Relaxed point defects in Ca3Sb2 (Pnma)

Each is one defect in a periodic cell, named by the atoms that it adds and removes. Nearby atoms may have rearranged, and its site needn't be the most stable one. Unless it was free, the lattice is the bulk crystal's, which may come from another functional.

One interstitial H atom (Ca48HSb32, charge +1), relaxed in r2SCAN:
81
Lattice="8.0779 -9.2625 0 8.0779 9.2625 0 0 0 17.2524" pbc="T T T"
Sb 9.959 -5.796 0.798
Sb 9.962 -1.156 0.789
Sb 1.881 -1.15 0.799
Sb 9.962 3.473 0.789
Ca 5.12 -5.781 1.064
Ca 5.133 -1.151 1.07
Ca 13.199 -1.165 1.064
Ca 5.135 3.467 1.071
Ca 8.132 -8.105 1.682
Ca 8.204 -3.467 1.835
Ca 8.204 5.785 1.836
Ca 8.206 1.158 1.853
Sb 5.265 -3.459 3.423
Sb 13.416 1.159 3.437
Sb 5.266 5.777 3.423
Sb 5.246 1.158 3.46
H 1.675 1.162 3.642
Ca 11.013 -5.745 3.772
Ca 2.934 -1.201 3.772
Ca 10.984 -1.151 3.769
Ca 10.984 3.467 3.769
Ca 6.906 -5.721 4.848
Ca 14.986 -1.224 4.847
Ca 6.948 -1.156 4.851
Ca 6.948 3.472 4.85
Sb 9.316 -3.472 5.183
Sb 9.322 1.158 5.192
Sb 9.316 5.788 5.183
Sb 1.272 1.158 5.401
Ca 4.179 -3.474 6.788
Ca 12.257 -3.474 6.788
Ca 4.257 1.158 6.806
Ca 12.258 1.16 6.78
Ca 9.169 -5.637 7.582
Ca 9.182 -1.153 7.554
Ca 9.182 3.468 7.553
Ca 9.169 7.953 7.582
Sb 5.944 -5.784 7.831
Sb 14.022 -1.161 7.831
Sb 5.947 -1.173 7.854
Sb 5.947 3.489 7.853
Sb 2.11 1.159 9.297
Sb 10.26 -3.443 9.442
Sb 10.248 1.158 9.413
Sb 10.259 5.758 9.442
Ca 6.978 -3.462 9.746
Ca 7.007 1.158 9.721
Ca 15.061 1.159 9.693
Ca 6.977 5.778 9.747
Ca 3.903 -1.139 10.469
Ca 12 -1.14 10.502
Ca 3.905 3.456 10.468
Ca 12.001 3.456 10.502
Sb 6.852 -5.791 12.055
Sb 6.844 -1.153 12.063
Sb 14.93 -1.155 12.055
Sb 6.845 3.468 12.062
Ca 9.221 -3.468 12.417
Ca 1.134 1.158 12.371
Ca 9.22 1.158 12.409
Ca 9.22 5.784 12.417
Ca 5.174 -3.471 13.47
Ca 5.188 1.158 13.488
Ca 13.247 1.158 13.462
Ca 5.175 5.787 13.47
Sb 10.882 -5.801 13.809
Sb 10.888 -1.158 13.824
Sb 2.805 -1.145 13.809
Sb 10.887 3.474 13.823
Ca 7.939 -5.792 15.375
Ca 7.948 -1.157 15.398
Ca 7.947 3.473 15.397
Ca 7.94 8.108 15.376
Ca 11.023 -3.475 16.167
Ca 2.947 1.158 16.158
Ca 11.009 1.158 16.161
Ca 11.023 5.792 16.167
Sb 14.244 1.158 16.435
Sb 6.196 -3.473 16.463
Sb 6.199 1.158 16.474
Sb 6.196 5.789 16.463
